Relaxed structures: Fm-3m Ag(100) on Fm-3m Rh(100)

8 cells of Ag(100) on 9 of Rh(100), with [010] along [011]; the film is strained by −1.4% and −1.4% in the plane and +2.0% along its normal. The learned potential PET-MAD placed the film on the substrate, for up to three pairs of terminations. DFT then relaxed up to 6 Å on each side of the interface, with the rest of the substrate held and the rest of the film rigid, and the same atoms of each slab alone.

The interface (Ag48Rh63), relaxed in r2SCAN+rVV10:
111
Lattice="8.0494 0 0 0 8.0494 0 0 0 38.4" pbc="T T F"
Rh 0.005 2.68 7.243
Rh 2.688 2.68 7.243
Rh 5.371 2.68 7.243
Rh 0.005 5.363 7.243
Rh 2.688 5.363 7.243
Rh 5.371 5.363 7.243
Rh 0.005 8.046 7.243
Rh 2.688 8.046 7.243
Rh 5.371 8.046 7.243
Rh 1.343 1.339 9.051
Rh 4.026 1.339 9.051
Rh 6.71 1.339 9.051
Rh 1.343 4.022 9.051
Rh 4.026 4.022 9.051
Rh 6.71 4.022 9.051
Rh 1.343 6.706 9.051
Rh 4.026 6.706 9.051
Rh 6.71 6.706 9.051
Rh 0.001 0 10.945
Rh 2.684 0 10.945
Rh 5.367 0 10.945
Rh 0.001 2.683 10.945
Rh 2.684 2.683 10.945
Rh 5.367 2.683 10.945
Rh 0.001 5.366 10.945
Rh 2.684 5.366 10.945
Rh 5.367 5.366 10.945
Rh 1.342 1.342 12.839
Rh 4.025 1.342 12.839
Rh 6.708 1.342 12.839
Rh 1.342 4.025 12.839
Rh 4.025 4.025 12.839
Rh 6.708 4.025 12.839
Rh 1.342 6.708 12.839
Rh 4.025 6.708 12.839
Rh 6.708 6.708 12.839
Rh 8.047 2.691 14.747
Rh 2.674 5.366 14.749
Rh 5.372 5.366 14.745
Rh 8.047 8.041 14.747
Rh 5.367 0.001 14.752
Rh 2.684 2.686 14.75
Rh 5.368 2.682 14.752
Rh -0.001 5.366 14.759
Rh 2.684 8.047 14.75
Rh 1.341 1.341 16.617
Rh 6.706 1.341 16.643
Rh 4.025 4.025 16.634
Rh 4.025 6.707 16.635
Rh 4.029 1.341 16.667
Rh 1.335 4.032 16.672
Rh 6.711 4.03 16.671
Rh 1.335 6.7 16.672
Rh 6.711 6.702 16.671
Rh 0.009 0.03 18.464
Rh 2.671 0.002 18.471
Rh 0.008 2.652 18.465
Rh 2.671 2.68 18.47
Rh 5.369 2.698 18.506
Rh 2.715 5.365 18.486
Rh 5.338 5.366 18.46
Rh 5.371 8.035 18.507
Rh 8.037 5.366 18.613
Ag 1.657 1.341 20.658
Ag 3.871 3.503 20.726
Ag 3.876 7.236 20.727
Ag 5.947 1.347 20.791
Ag 7.812 3.447 20.935
Ag 1.729 5.374 20.92
Ag 7.804 7.291 20.935
Ag 5.915 5.366 20.996
Ag 3.803 1.345 22.72
Ag 7.86 1.345 22.913
Ag 1.841 3.321 22.878
Ag 5.8 3.32 22.942
Ag 3.807 5.369 22.929
Ag 1.84 7.419 22.878
Ag 5.8 7.418 22.942
Ag 7.861 5.37 23.039
Ag 1.829 1.345 24.95
Ag 5.814 1.345 24.967
Ag 3.811 3.336 24.959
Ag 7.853 3.337 24.982
Ag 1.827 5.37 24.981
Ag 5.815 5.369 24.986
Ag 3.811 7.403 24.959
Ag 7.853 7.402 24.982
Ag 3.82 1.345 27.037
Ag 7.845 1.345 27.037
Ag 1.808 3.357 27.037
Ag 5.833 3.357 27.037
Ag 3.82 5.37 27.037
Ag 7.845 5.37 27.037
Ag 1.808 7.382 27.037
Ag 5.833 7.382 27.037
Ag 1.805 1.343 29.126
Ag 5.829 1.343 29.126
Ag 3.817 3.355 29.126
Ag 7.842 3.355 29.126
Ag 1.805 5.367 29.126
Ag 5.829 5.367 29.126
Ag 3.817 7.38 29.126
Ag 7.842 7.38 29.126
Ag 3.817 1.344 31.176
Ag 7.841 1.344 31.176
Ag 1.804 3.356 31.176
Ag 5.829 3.356 31.176
Ag 3.817 5.368 31.176
Ag 7.841 5.368 31.176
Ag 1.804 7.381 31.176
Ag 5.829 7.381 31.176

The strained slab of Fm-3m Ag(100) alone (Ag48), relaxed in r2SCAN+rVV10:
48
Lattice="8.0494 0 0 0 8.0494 0 0 0 24" pbc="T T F"
Ag 1.804 1.345 6.82
Ag 5.829 1.345 6.82
Ag 3.817 3.357 6.82
Ag 7.841 3.357 6.82
Ag 1.804 5.369 6.82
Ag 5.829 5.369 6.82
Ag 3.817 7.381 6.82
Ag 7.841 7.381 6.82
Ag 3.817 1.344 8.871
Ag 7.842 1.344 8.871
Ag 1.805 3.356 8.871
Ag 5.829 3.356 8.871
Ag 3.817 5.368 8.871
Ag 7.842 5.368 8.871
Ag 1.805 7.381 8.871
Ag 5.829 7.381 8.871
Ag 1.806 1.344 10.959
Ag 5.831 1.344 10.959
Ag 3.819 3.357 10.959
Ag 7.843 3.357 10.959
Ag 1.806 5.369 10.959
Ag 5.831 5.369 10.959
Ag 3.819 7.381 10.959
Ag 7.843 7.381 10.959
Ag 3.82 1.345 13.041
Ag 7.845 1.345 13.041
Ag 1.808 3.357 13.041
Ag 5.833 3.357 13.041
Ag 3.82 5.37 13.041
Ag 7.845 5.37 13.041
Ag 1.808 7.382 13.041
Ag 5.833 7.382 13.041
Ag 1.805 1.343 15.13
Ag 5.829 1.343 15.13
Ag 3.817 3.355 15.13
Ag 7.842 3.355 15.13
Ag 1.805 5.367 15.13
Ag 5.829 5.367 15.13
Ag 3.817 7.38 15.13
Ag 7.842 7.38 15.13
Ag 3.817 1.344 17.18
Ag 7.841 1.344 17.18
Ag 1.804 3.356 17.18
Ag 5.829 3.356 17.18
Ag 3.817 5.368 17.18
Ag 7.841 5.368 17.18
Ag 1.804 7.381 17.18
Ag 5.829 7.381 17.18
